Relaxed surfaces of GaFe8 (R-3)

Miller indices refer to the conventional cell with roughly a = 7.1 Å, c = 7.5 Å. A slab's termination, or an adsorbate's site, needn't be the most stable one. Unless it was free, the lattice is the bulk crystal's, which may come from another functional.

A (10-11) slab (48 Fe and 6 Ga atoms, net moment 126.9 μB), relaxed in r2SCAN:
54
Lattice="4.7691 0 0 0.832 9.5018 0 0 0 28.3275" pbc="T T F"
Ga 0.089 0.188 7.177
Fe 4.411 7.528 7.633
Fe 4.032 2.695 7.737
Fe 2.543 0.666 8.126
Fe 3.156 5.368 8.162
Fe 1.75 3.356 8.624
Fe 2.162 8.013 8.589
Fe 0.881 5.951 9.133
Fe 0.476 1.305 9.286
Fe 4.768 8.686 9.65
Fe 4.335 3.927 9.711
Fe 3.032 1.898 10.231
Fe 3.458 6.647 10.176
Fe 2.196 4.574 10.744
Fe 2.637 9.308 10.735
Fe 1.31 7.294 11.233
Fe 0.896 2.561 11.309
Ga 4.364 0.445 11.787
Ga 4.761 5.223 11.819
Fe 3.463 3.117 12.345
Fe 3.888 7.851 12.323
Fe 2.162 1.08 12.853
Fe 2.556 5.852 12.857
Fe 1.313 3.78 13.401
Fe 1.738 8.511 13.369
Fe 4.806 1.713 13.931
Fe 5.208 6.483 13.95
Fe 3.901 4.4 14.397
Fe 4.331 9.132 14.378
Fe 2.624 2.333 14.927
Fe 3.031 7.104 14.958
Fe 1.381 0.261 15.47
Fe 1.775 5.033 15.474
Fe 0.475 2.996 15.982
Fe 0.881 7.764 16.004
Ga 3.945 0.89 16.508
Ga 4.342 5.668 16.541
Fe 3.041 3.552 17.019
Fe 3.459 8.321 17.095
Fe 1.741 1.539 17.584
Fe 2.132 6.307 17.593
Fe 0.905 4.215 18.096
Fe 1.311 8.968 18.152
Fe 4.371 2.186 18.616
Fe 4.77 6.929 18.678
Fe 3.461 4.808 19.041
Fe 3.056 0.162 19.194
Fe 2.187 2.757 19.704
Fe 2.607 7.602 19.739
Fe 0.781 0.745 20.165
Fe 1.394 5.447 20.201
Fe 4.674 3.418 20.591
Fe 5.128 8.087 20.694
Ga 3.848 5.926 21.151

A (10-11) slab (24 Fe and 3 Ga atoms, net moment 63.9 μB), relaxed in r2SCAN with the first 9 atoms held:
27
Lattice="4.7691 0 0 -0.416 4.7509 0 0 0 27.8028" pbc="T T F"
Fe 1.734 0.207 11.799
Ga 3.521 3.843 12.333
Fe 0.955 2.728 12.867
Fe 3.078 1.593 13.392
Fe 0.485 0.529 13.915
Fe 2.218 4.174 14.472
Fe 4.408 3.058 14.924
Fe 1.788 1.952 15.481
Fe 3.965 0.888 16.004
Fe 2.02 0.703 7.209
Ga 3.951 4.346 7.582
Fe 1.42 3.174 8.143
Fe 3.563 2.03 8.602
Fe 0.928 0.99 9.225
Fe 2.656 4.635 9.745
Fe 0.06 3.493 10.2
Fe 2.21 2.408 10.749
Fe 4.376 1.34 11.284
Fe 0.903 4.506 16.513
Ga 3.087 3.386 17.065
Fe 0.532 2.281 17.607
Fe 2.665 1.119 18.132
Fe 0.082 0.064 18.615
Fe 1.753 3.695 19.281
Fe 3.991 2.549 19.698
Fe 1.439 1.379 20.162
Fe 3.762 0.281 20.644

A (01-12) slab (32 Fe and 4 Ga atoms, net moment 85.2 μB), relaxed in r2SCAN:
36
Lattice="4.7691 0 0 0 7.0325 0 0 0 26.5035" pbc="T T F"
Fe 3.714 5.847 7.187
Fe 1.4 6.96 7.493
Fe 3.959 1.091 7.806
Fe 1.796 2.279 8.132
Ga 4.345 3.534 8.339
Fe 2.144 4.714 8.767
Fe 0.044 5.878 9.242
Fe 2.62 7.013 9.534
Fe 0.487 1.199 9.873
Fe 3.056 2.33 10.25
Fe 0.893 3.531 10.572
Fe 3.483 4.65 10.929
Fe 1.375 5.842 11.326
Ga 3.943 0 11.658
Fe 1.743 1.187 12.013
Fe 4.38 2.379 12.378
Fe 2.198 3.515 12.706
Fe 0.047 4.705 13.039
Fe 2.642 5.844 13.464
Fe 0.491 0.002 13.798
Fe 3.078 1.137 14.126
Fe 0.946 2.329 14.49
Ga 3.515 3.517 14.845
Fe 1.314 4.707 15.178
Fe 3.975 5.899 15.575
Fe 1.796 7.017 15.932
Fe 4.402 1.187 16.254
Fe 2.202 2.317 16.63
Fe 0.069 3.536 16.969
Fe 2.645 4.671 17.261
Fe 0.545 5.835 17.737
Ga 3.113 7.015 18.165
Fe 0.893 1.237 18.372
Fe 3.499 2.426 18.698
Fe 1.289 3.589 19.011
Fe 3.744 4.702 19.316

A (10-10) slab (48 Fe and 6 Ga atoms, net moment 127.1 μB), relaxed in r2SCAN:
54
Lattice="7.0325 0 0 0 7.5052 0 0 0 24.3527" pbc="T T F"
Ga 0.008 5.011 7.003
Fe 0.024 0.033 7.146
Fe 2.312 0.894 7.087
Fe 2.31 3.392 7.136
Fe 4.736 6.611 7.06
Fe 4.705 1.599 7.168
Fe 6.998 2.479 7.158
Fe 4.649 4.09 7.164
Fe 2.39 5.919 7.174
Fe 5.894 0.847 9.14
Fe 1.198 1.653 9.111
Fe 3.508 2.504 9.119
Fe 5.848 3.346 9.112
Fe 3.513 5.003 9.127
Fe 5.836 5.855 9.142
Fe 1.141 6.661 9.131
Ga 3.522 7.503 9.15
Fe 1.179 4.155 9.155
Fe 4.706 4.15 11.141
Fe 2.33 5.856 11.131
Fe 2.323 0.857 11.192
Fe 4.651 1.648 11.156
Ga 0.002 2.495 11.163
Fe 2.376 3.355 11.166
Fe 7.029 5.008 11.159
Fe 4.705 6.646 11.195
Fe 0.002 7.492 11.174
Fe 3.515 0.014 13.179
Fe 5.844 0.859 13.157
Fe 1.187 1.649 13.222
Fe 3.519 2.497 13.193
Fe 5.842 3.355 13.212
Fe 1.14 4.15 13.186
Ga 3.514 5.01 13.19
Fe 5.898 5.857 13.197
Fe 1.193 6.648 13.161
Ga 7.026 0.002 15.203
Fe 2.376 0.845 15.222
Fe 4.713 1.65 15.21
Fe 0.003 2.503 15.226
Fe 2.337 3.35 15.198
Fe 4.701 4.159 15.24
Fe 0.008 5.001 15.234
Fe 2.318 5.853 15.241
Fe 4.655 6.658 15.213
Fe 1.126 1.586 17.179
Fe 5.9 3.415 17.189
Fe 1.206 4.114 17.217
Fe 3.55 5.026 17.195
Fe 5.844 5.906 17.184
Fe 3.493 7.472 17.207
Fe 5.813 0.894 17.293
Ga 3.508 2.494 17.35
Fe 1.204 6.612 17.266

A (2-1-13) slab (48 Fe and 6 Ga atoms, net moment 126.8 μB), relaxed in r2SCAN:
54
Lattice="4.7691 0 0 -0.416 11.022 0 0 0 24.4026" pbc="T T F"
Ga 3.529 6.16 7.011
Fe 0.061 0.056 7.092
Fe 1.743 9.808 7.103
Fe 2.657 1.235 7.187
Fe 0.513 2.481 7.153
Fe 3.113 3.653 7.153
Fe 0.977 4.898 7.167
Fe 1.31 7.393 7.166
Fe 3.948 8.664 7.171
Fe 1.317 0.647 9.14
Fe 1.797 3.076 9.139
Fe 4.425 4.332 9.109
Fe 2.655 7.954 9.124
Fe 0.529 9.211 9.147
Fe 3.969 1.894 9.155
Fe 2.23 5.523 9.175
Fe 0.064 6.767 9.154
Ga 3.092 10.433 9.171
Fe 0.07 0.03 11.197
Fe 2.662 1.218 11.177
Fe 0.543 2.468 11.19
Ga 3.114 3.706 11.176
Fe 0.909 4.939 11.18
Fe 3.548 6.189 11.191
Fe 1.369 7.373 11.176
Fe 3.984 8.611 11.153
Fe 1.794 9.814 11.229
Fe 1.371 0.648 13.205
Fe 4 1.886 13.173
Fe 1.81 3.089 13.25
Fe 4.425 4.327 13.226
Fe 2.246 5.511 13.212
Fe 0.116 6.761 13.222
Ga 2.68 7.994 13.227
Fe 0.482 9.232 13.213
Fe 3.132 10.482 13.225
Ga 2.702 1.267 15.231
Fe 0.961 4.933 15.248
Fe 3.564 6.177 15.227
Fe 1.825 9.806 15.248
Fe 0.124 0.031 15.262
Fe 0.496 2.489 15.255
Fe 3.139 3.746 15.279
Fe 1.369 7.367 15.293
Fe 3.997 8.624 15.263
Fe 1.846 3.036 17.231
Fe 4.484 4.307 17.237
Fe 0.048 6.802 17.235
Fe 2.681 8.047 17.249
Fe 0.512 9.219 17.249
Fe 3.137 10.465 17.216
Fe 1.38 0.621 17.31
Fe 4.051 1.892 17.299
Ga 2.265 5.54 17.391

A (02-21) slab (32 Fe and 4 Ga atoms, net moment 86 μB), relaxed in r2SCAN:
36
Lattice="6.4436 0 0 -2.606 5.8931 0 0 0 25.0708" pbc="T T F"
Fe 2.47 3.807 7.201
Fe -2.09 5.37 7.439
Fe 2.569 1.076 7.767
Fe 4.426 2.655 8.006
Ga 0.039 4.184 8.2
Fe 1.985 5.775 8.626
Fe 0.044 1.456 8.851
Fe 1.945 2.919 9.277
Fe 3.879 4.454 9.553
Fe 1.942 0.155 9.877
Fe 3.882 1.674 10.186
Fe -0.623 3.185 10.515
Fe 1.265 4.743 10.806
Ga 5.836 0.41 11.114
Fe 1.34 1.961 11.463
Fe 3.241 3.501 11.734
Fe -1.272 5.018 12.07
Fe 3.268 0.655 12.356
Fe 5.166 2.245 12.715
Fe 0.656 3.775 13
Fe 2.587 5.292 13.337
Fe 0.651 0.939 13.608
Ga 2.597 2.49 13.957
Fe 4.563 4.051 14.264
Fe 0.008 5.609 14.556
Fe 4.552 1.226 14.885
Fe 0.048 2.745 15.194
Fe 1.949 4.34 15.518
Fe -2.56 5.875 15.793
Fe 1.946 1.444 16.22
Fe 3.843 3.018 16.445
Ga -0.655 4.61 16.87
Fe 4.007 0.245 17.065
Fe -0.579 1.824 17.304
Fe 1.474 3.423 17.632
Fe 3.358 4.987 17.87

A (11-20) slab (24 Fe and 3 Ga atoms, net moment 64.9 μB), relaxed in r2SCAN with the first 9 atoms held:
27
Lattice="4.7691 0 0 -0.832 6.3897 0 0 0 23.5496" pbc="T T F"
Fe 3.466 1.805 10.64
Fe 0.027 3.924 10.586
Fe 1.371 6.035 10.631
Fe 0.887 1.39 11.77
Fe 2.15 3.549 11.779
Fe 3.494 5.66 11.824
Fe 3.036 1.058 12.963
Ga -0.416 3.195 12.963
Fe 0.901 5.332 12.963
Fe 0.35 0.589 7.059
Fe 1.7 2.681 7.175
Fe 2.973 4.875 7.19
Fe 2.558 0.389 8.21
Fe 3.947 2.475 8.242
Fe 0.502 4.619 8.189
Fe 2.616 4.233 9.435
Fe 1.317 2.132 9.451
Ga 3.921 6.373 9.476
Fe 0.457 0.742 14.063
Fe 1.793 2.849 14.149
Fe 3.042 5.004 14.16
Fe 2.514 0.294 15.358
Fe 3.883 2.399 15.381
Fe 0.431 4.519 15.365
Ga 0.043 0.092 16.406
Fe 1.377 2.25 16.403
Fe 2.664 4.321 16.42

A (12-32) slab (48 Fe and 6 Ga atoms, net moment 129.6 μB), relaxed in r2SCAN with the first 20 atoms held:
54
Lattice="6.4436 0 0 -0.6158 8.4747 0 0 0 25.7143" pbc="T T F"
Fe 5.192 4.815 10.796
Fe 1.333 3.522 10.994
Fe 3.869 2.24 11.226
Fe 0.05 0.964 11.452
Ga 1.99 8.196 11.644
Fe 4.546 6.953 11.837
Fe 0.727 5.677 12.062
Fe 3.263 4.395 12.294
Fe 5.848 3.102 12.493
Fe 1.97 1.897 12.758
Fe 4.555 0.604 12.957
Fe 0.032 7.797 13.188
Fe 2.656 6.521 13.414
Ga 5.212 5.278 13.606
Fe 1.324 4.035 13.799
Fe 3.949 2.759 14.024
Fe 0.041 1.478 14.256
Fe 2.626 0.184 14.455
Fe 4.576 7.454 14.72
Fe 0.717 6.161 14.919
Fe 2.027 0.76 7.158
Fe 3.872 7.969 7.346
Fe 0.081 6.791 7.618
Ga 2.59 5.526 7.752
Fe 5.099 4.408 7.935
Fe 1.457 3.037 8.115
Fe 3.885 1.716 8.33
Fe 0 0.495 8.523
Fe 1.983 7.709 8.849
Fe 4.556 6.444 9.031
Fe 0.63 5.116 9.251
Fe 3.311 3.865 9.479
Ga 5.834 2.657 9.666
Fe 1.93 1.407 9.868
Fe 4.564 0.128 10.102
Fe 0.035 7.307 10.336
Fe 2.63 6.006 10.562
Fe 3.253 4.889 15.134
Fe 5.885 3.594 15.364
Ga 1.99 2.345 15.565
Fe 4.542 1.116 15.771
Fe 0.115 8.308 15.989
Fe 2.641 7.026 16.223
Fe 5.216 5.765 16.431
Fe 1.353 4.524 16.683
Fe 3.926 3.285 16.885
Fe 0.037 1.9 17.155
Fe 2.676 0.638 17.373
Ga 4.609 7.919 17.6
Fe 0.683 6.689 17.661
Fe 3.303 5.44 17.89
Fe 5.866 4.112 18.071
Fe 2.031 2.885 18.319
Fe 4.523 1.753 18.536

A (21-31) slab (40 Fe and 5 Ga atoms, net moment 107.6 μB), relaxed in r2SCAN with the first 17 atoms held:
45
Lattice="4.7691 0 0 -1.2481 10.2092 0 0 0 24.8667" pbc="T T F"
Fe 0.901 3.794 10.466
Fe 1.787 1.048 10.719
Fe 1.318 8.528 10.941
Fe 2.204 5.781 11.194
Fe 3.05 3.072 11.471
Fe 3.91 0.285 11.71
Ga 3.521 7.787 11.931
Fe -0.389 5.08 12.151
Fe 0.471 2.293 12.39
Fe 0.069 9.793 12.667
Fe 0.955 7.046 12.92
Fe 1.734 4.317 13.142
Fe 2.62 1.57 13.395
Fe 2.218 9.071 13.672
Fe 3.078 6.284 13.911
Ga 3.937 3.577 14.131
Fe 0.027 0.87 14.352
Fe 3.442 1.187 7.175
Fe 3.032 8.665 7.398
Ga 3.936 5.999 7.594
Fe -0.047 3.326 7.722
Fe 0.901 0.493 7.973
Fe 0.519 8.016 8.265
Fe 1.434 5.25 8.474
Fe 2.103 2.55 8.719
Fe 1.798 9.979 8.993
Fe 2.646 7.278 9.277
Fe 3.501 4.47 9.502
Ga 4.333 1.792 9.734
Fe -0.797 9.295 9.956
Fe 0.082 6.506 10.202
Fe -0.378 8.293 14.603
Fe 0.481 5.59 14.872
Fe 1.377 2.847 15.126
Fe 2.146 0.091 15.338
Fe 1.8 7.579 15.583
Fe 2.657 4.871 15.849
Fe 3.479 2.021 16.17
Ga 3.08 9.591 16.473
Fe -0.804 6.885 16.6
Fe 0.064 4.086 16.832
Fe 1.001 1.449 16.987
Fe 0.634 8.817 17.211
Fe 1.413 6.128 17.433
Fe 2.313 3.542 17.704

A (22-43) slab (64 Fe and 8 Ga atoms, net moment 173.3 μB), relaxed in r2SCAN:
72
Lattice="6.4436 0 0 2.606 11.5604 0 0 0 24.2659" pbc="T T F"
Fe 2.684 4.987 7.1
Fe 6.341 6.395 7.131
Fe 4.11 7.809 7.091
Fe 7.704 9.157 7.123
Ga 5.221 10.268 7.106
Fe 3.894 1.23 7.175
Fe 1.344 2.554 7.192
Fe 5.248 3.896 7.16
Fe 2.705 11.508 7.201
Fe 5.855 1.925 8.501
Fe 3.281 3.192 8.503
Fe 7.185 4.557 8.486
Fe 4.497 5.835 8.488
Ga 2.006 7.084 8.46
Fe 3.251 9.592 8.536
Fe 1.987 0.658 8.565
Fe 5.927 8.319 8.552
Fe 7.172 10.942 8.551
Fe 0.042 0.01 9.979
Fe 3.952 1.317 9.978
Fe 1.333 2.615 9.959
Ga 5.216 3.885 9.977
Fe 2.649 5.128 9.999
Fe 6.483 6.414 9.987
Fe 3.933 7.724 9.996
Fe 7.811 9.024 10.015
Fe 5.237 10.259 9.978
Ga 1.988 0.667 11.422
Fe 5.884 1.919 11.429
Fe 3.254 3.219 11.426
Fe 7.166 4.516 11.417
Fe 4.574 5.825 11.44
Fe 2.009 7.053 11.378
Fe 5.864 8.355 11.408
Fe 3.333 9.67 11.397
Fe 7.154 10.962 11.392
Fe 5.234 3.848 12.826
Fe 2.643 5.157 12.849
Fe 6.554 6.454 12.84
Fe 3.924 7.754 12.837
Ga 7.82 9.006 12.844
Fe 0.031 0.004 12.869
Fe 3.944 1.318 12.858
Fe 1.355 2.62 12.888
Fe 5.261 10.271 12.874
Fe 1.997 0.649 14.251
Fe 5.875 1.949 14.27
Fe 3.325 3.259 14.279
Fe 7.16 4.545 14.267
Ga 4.593 5.788 14.289
Fe 2.032 7.058 14.306
Fe 5.857 8.356 14.288
Fe 3.322 9.664 14.287
Fe 7.177 10.975 14.288
Fe 0.114 0.081 15.73
Fe 3.881 1.354 15.714
Fe 7.821 9.015 15.701
Fe 5.242 10.291 15.714
Ga 1.359 2.589 15.806
Fe 5.311 3.838 15.778
Fe 2.623 5.116 15.78
Fe 6.527 6.481 15.763
Fe 3.953 7.748 15.765
Fe 2.104 0.516 17.143
Fe 3.468 3.278 17.135
Fe 4.56 5.777 17.106
Fe 2.02 7.119 17.074
Fe 5.914 8.444 17.091
Fe 3.265 9.725 17.064
Fe 5.698 1.865 17.175
Fe 7.124 4.686 17.166
Ga 7.193 10.966 17.16

A (11-23) slab (48 Fe and 6 Ga atoms, net moment 128.4 μB), relaxed in r2SCAN with the first 24 atoms held:
54
Lattice="4.7691 0 0 0.416 11.022 0 0 0 27.0204" pbc="T T F"
Fe 0.901 1.82 11.147
Fe 2.62 5.498 11.133
Ga 4.353 9.17 11.14
Fe 3.494 2.815 11.792
Fe 0.471 6.544 11.797
Fe 2.15 10.2 11.823
Fe 4.381 0.211 12.527
Fe 1.371 3.848 12.496
Fe 3.05 7.505 12.522
Fe 2.204 1.207 13.172
Ga 3.937 4.878 13.179
Fe 0.901 8.55 13.185
Fe 4.824 2.252 13.835
Fe 3.494 9.545 13.83
Fe 1.734 5.909 13.861
Fe 1.371 10.579 14.535
Fe 2.634 3.213 14.561
Fe 4.381 6.942 14.566
Ga 3.521 0.587 15.217
Fe 0.485 4.259 15.224
Fe 2.204 7.937 15.21
Fe 1.318 1.618 15.9
Fe 3.078 5.254 15.868
Fe 4.824 8.983 15.873
Fe 1.901 10.29 7.214
Fe 3.993 0.233 7.827
Fe 2.748 7.749 7.841
Fe 0.505 8.7 8.434
Fe 1.815 1.348 8.455
Fe 3.59 5.137 8.515
Ga 4.334 2.521 8.985
Fe 1.326 6.102 9.057
Fe 3.067 9.751 9.117
Fe 2.128 3.512 9.756
Fe 3.932 7.09 9.787
Fe 0.913 10.815 9.773
Fe 3.065 0.783 10.48
Fe 4.792 4.501 10.499
Fe 1.783 8.124 10.462
Fe 3.972 2.656 16.581
Fe 0.968 6.295 16.567
Fe 2.619 9.944 16.592
Fe 1.755 3.646 17.208
Fe 0.475 11.017 17.27
Ga 3.573 7.285 17.378
Fe 2.613 1.008 17.871
Fe 4.402 4.749 17.905
Fe 1.324 8.346 17.93
Fe 0.522 2.075 18.628
Fe 2.095 5.529 18.551
Fe 3.926 9.482 18.618
Ga 3.04 3.083 19.221
Fe 1.666 10.483 19.226
Fe 3.726 0.53 19.829

A (0001) slab (80 Fe and 10 Ga atoms, net moment 214.1 μB), relaxed in r2SCAN:
90
Lattice="7.0325 0 0 0 12.1807 0 0 0 26.6487" pbc="T T F"
Ga 0.034 0.013 7.176
Fe 0.016 4.081 7.309
Fe 3.499 10.136 7.31
Fe 5.796 2.03 7.943
Fe 5.903 10.113 7.941
Fe 2.415 0.058 7.963
Fe 2.42 4.088 8.009
Fe 5.675 6.105 7.998
Fe 2.388 8.013 8.013
Fe 1.075 2.033 8.698
Fe 1.245 10.231 8.694
Fe 4.775 12.086 8.734
Fe 4.782 4.061 8.836
Fe 1.081 5.988 8.759
Fe 4.626 8.217 8.828
Ga 3.508 1.997 9.38
Fe 3.485 6.09 9.443
Ga 0.014 8.146 9.403
Fe 0.009 4.043 9.623
Fe 3.517 10.171 9.622
Fe 0.024 12.177 9.631
Fe 2.351 0.005 10.421
Fe 5.858 2.016 10.427
Fe 2.358 4.058 10.411
Fe 5.829 6.101 10.417
Fe 2.346 8.113 10.412
Fe 5.874 10.156 10.43
Fe 4.706 0.015 11.232
Fe 1.187 2.014 11.216
Fe 4.664 4.065 11.248
Fe 1.175 6.111 11.216
Fe 1.161 10.146 11.219
Fe 4.692 8.103 11.252
Fe 3.518 2.027 12.05
Fe 3.508 6.09 12.032
Fe 0.005 0 12.069
Ga 0 4.059 12.1
Fe 7.031 8.123 12.056
Ga 3.52 10.155 12.112
Fe 2.33 0.033 12.926
Fe 5.841 1.996 12.936
Fe 2.383 4.064 12.925
Fe 5.831 6.123 12.932
Fe 2.328 8.085 12.92
Fe 5.902 10.149 12.939
Fe 1.192 2.064 13.713
Fe 4.702 4.027 13.723
Fe 1.13 6.092 13.71
Fe 4.705 8.156 13.729
Fe 1.201 10.118 13.717
Fe 4.65 12.177 13.724
Ga 0 0.001 14.548
Ga 3.513 6.086 14.536
Fe 3.514 2.034 14.599
Fe 7.028 4.061 14.58
Fe 0.002 8.118 14.593
Fe 3.525 10.151 14.616
Fe 5.845 2.046 15.433
Fe 2.327 4.046 15.416
Fe 5.871 6.095 15.429
Fe 2.34 8.138 15.397
Fe 5.857 10.13 15.433
Fe 2.369 12.176 15.401
Fe 4.674 0.002 16.237
Fe 1.175 2.044 16.222
Fe 4.681 4.056 16.228
Fe 1.159 6.085 16.219
Fe 4.687 8.128 16.237
Fe 1.204 10.14 16.232
Fe 7.024 0.017 17.026
Fe 7.008 4.064 17.018
Fe 3.516 6.07 17.026
Ga 7.019 8.095 17.245
Fe 3.548 10.151 17.206
Ga 3.525 2.064 17.269
Fe 2.251 -0.001 17.813
Fe 2.407 8.024 17.821
Fe 2.258 4.155 17.915
Fe 5.951 10.253 17.89
Fe 5.958 2.028 17.95
Fe 5.787 6.01 17.955
Fe 4.645 8.228 18.636
Fe 4.613 12.153 18.64
Fe 1.237 2.031 18.706
Fe 4.617 4.002 18.685
Fe 1.13 6.128 18.708
Fe 1.357 10.136 18.651
Fe 3.533 6.105 19.339
Fe 7.016 12.16 19.34
Ga 6.998 4.047 19.473

A (3-1-21) slab (40 Fe and 5 Ga atoms, net moment 107.9 μB), relaxed in r2SCAN:
45
Lattice="4.7691 0 0 1.2481 10.2092 0 0 0 24.8769" pbc="T T F"
Fe 2.92 4.331 7.28
Fe 2.991 0.246 7.484
Fe 4.419 6.309 7.642
Fe 4.402 2.291 7.694
Ga 5.754 8.428 7.927
Fe 0.768 4.304 8.409
Fe 0.799 0.33 8.568
Fe 2.123 6.345 8.705
Fe 2.203 2.327 8.889
Fe 3.402 8.478 9.094
Fe 3.407 4.426 9.563
Fe 3.443 0.323 9.759
Fe 4.74 6.498 9.97
Ga 4.788 2.421 10.239
Fe 1.305 8.547 10.474
Fe 1.278 4.531 10.792
Fe 1.312 0.41 10.983
Fe 2.615 6.567 11.201
Fe 2.562 2.495 11.465
Fe 3.891 8.635 11.643
Fe 3.858 4.537 11.981
Fe 3.911 0.496 12.16
Ga 5.185 6.633 12.438
Fe 0.442 2.56 12.717
Fe 1.743 8.728 12.896
Fe 1.71 4.63 13.234
Fe 1.791 0.561 13.412
Fe 2.986 6.698 13.676
Fe 3.041 2.646 13.894
Fe 4.323 8.735 14.085
Fe 4.296 4.718 14.403
Ga 4.334 0.635 14.638
Fe 0.861 6.768 14.907
Fe 0.91 2.733 15.118
Fe 2.194 8.839 15.314
Fe 2.199 4.787 15.783
Fe 2.15 0.729 15.988
Fe 3.478 6.92 16.172
Fe 3.554 2.726 16.309
Fe 4.834 8.961 16.468
Ga 4.616 4.837 16.95
Fe 4.721 0.765 17.183
Fe 1.183 6.956 17.235
Fe 1.362 2.81 17.392
Fe 2.681 8.934 17.597

A (3-2-12) slab (48 Fe and 6 Ga atoms, net moment 128.3 μB), relaxed in r2SCAN with the first 20 atoms held:
54
Lattice="6.4436 0 0 0.6158 8.4747 0 0 0 25.7003" pbc="T T F"
Fe 1.958 7.416 10.782
Ga 6.444 5.836 10.994
Fe 4.485 4.255 11.207
Fe 2.586 2.707 11.467
Fe 0.657 1.161 11.644
Fe 5.778 8.106 11.878
Fe 3.888 6.483 12.073
Fe 1.949 4.953 12.307
Fe 6.464 3.407 12.483
Fe 4.564 1.86 12.744
Ga 2.606 0.279 12.957
Fe 1.263 7.173 13.169
Fe 5.808 5.625 13.43
Fe 3.879 4.079 13.606
Fe 1.94 2.549 13.84
Fe 6.494 0.926 14.035
Fe 5.171 7.871 14.269
Fe 3.242 6.325 14.446
Fe 1.343 4.777 14.706
Ga 5.828 3.197 14.919
Ga 7.045 8.457 7.185
Fe 5.056 6.84 7.406
Fe 3.224 5.263 7.61
Fe 1.154 3.786 7.839
Fe 5.712 2.262 7.978
Fe 3.913 0.569 8.201
Fe 2.62 7.539 8.338
Fe 0.68 6.082 8.538
Fe 5.227 4.524 8.832
Ga 3.27 2.913 8.94
Fe 1.286 1.338 9.103
Fe 6.429 8.252 9.555
Fe 4.477 6.714 9.712
Fe 2.556 5.169 9.898
Fe 0.664 3.551 10.118
Fe 5.166 2.033 10.341
Fe 3.22 0.502 10.512
Fe 3.877 1.609 15.144
Fe 1.968 0.073 15.375
Fe 0.658 7.011 15.572
Fe 5.165 5.469 15.787
Fe 3.265 3.849 15.998
Fe 1.339 2.313 16.21
Fe 5.82 0.763 16.523
Fe 4.519 7.651 16.682
Ga 2.541 6.059 16.967
Fe 0.588 4.526 17.109
Fe 5.147 3.023 17.328
Fe 3.318 1.448 17.541
Fe 2.106 8.396 17.682
Fe 6.509 6.918 17.872
Fe 4.673 5.274 18.082
Fe 2.63 3.702 18.291
Fe 0.742 2.109 18.432

A (11-26) slab (72 Fe and 9 Ga atoms, net moment 194.3 μB), relaxed in r2SCAN:
81
Lattice="8.4971 0 0 2.6767 10.7001 0 0 0 23.6193" pbc="T T F"
Fe 4.193 2.322 7.099
Fe 2.022 1.106 7.214
Fe 6.397 3.413 7.208
Fe 8.617 4.634 7.201
Fe 2.298 5.792 7.202
Fe 4.4 7.098 7.176
Fe 6.603 8.26 7.197
Ga 8.807 9.435 7.158
Fe 10.99 10.638 7.159
Ga 6.347 5.773 8.128
Fe 6.031 1.027 8.242
Fe 8.255 2.17 8.232
Fe 1.93 3.372 8.24
Fe 8.544 6.959 8.239
Fe 2.203 8.121 8.226
Fe 4.368 9.337 8.192
Fe 6.563 10.459 8.232
Fe 4.125 4.498 8.27
Fe 3.836 6.688 9.437
Fe 10.367 10.295 9.432
Fe 1.371 0.741 9.465
Ga 3.589 1.937 9.51
Fe 5.813 3.143 9.479
Fe 7.991 4.321 9.469
Fe 1.668 5.527 9.452
Fe 6.001 7.928 9.462
Fe 8.2 9.076 9.516
Fe 7.498 1.757 10.626
Fe 1.188 2.92 10.629
Fe 5.554 5.334 10.617
Fe 7.707 6.527 10.593
Fe 9.896 7.687 10.628
Ga 3.614 8.908 10.615
Fe 5.818 10.114 10.623
Fe 5.333 0.556 10.664
Fe 3.355 4.172 10.663
Fe 0.673 0.403 11.836
Fe 2.871 1.557 11.844
Fe 5.04 2.77 11.799
Fe 7.211 3.92 11.811
Ga 9.431 5.13 11.81
Fe 3.154 6.34 11.808
Fe 5.325 7.491 11.82
Fe 7.494 8.703 11.776
Fe 9.692 9.857 11.783
Fe 4.547 0.146 12.997
Ga 6.751 1.352 13.004
Fe 8.966 2.574 12.992
Fe 2.658 3.734 13.026
Fe 4.811 4.926 13.002
Fe 7.01 6.088 12.957
Fe 9.177 7.34 12.99
Fe 2.867 8.503 12.994
Fe 5.032 9.704 12.955
Fe 2.165 1.184 14.103
Fe 4.552 7.118 14.14
Ga 6.776 8.324 14.109
Fe 4.364 2.332 14.158
Fe 6.529 3.572 14.182
Fe 8.697 4.734 14.167
Fe 2.374 5.939 14.15
Fe 8.994 9.519 14.155
Fe 2.674 10.665 14.188
Fe 6.24 5.762 15.349
Fe 5.997 0.923 15.427
Fe 8.162 2.14 15.394
Fe 1.821 3.301 15.381
Fe 8.436 6.889 15.38
Fe 2.11 8.09 15.387
Fe 4.334 9.233 15.377
Fe 6.479 10.502 15.388
Ga 4.018 4.487 15.491
Fe 3.762 2 16.422
Fe 5.965 3.162 16.443
Fe 8.067 4.468 16.418
Fe 1.748 5.626 16.418
Fe 3.968 6.847 16.411
Fe 8.343 9.155 16.405
Ga 1.558 0.825 16.461
Fe 6.172 7.938 16.52
Fe 10.549 10.322 16.46
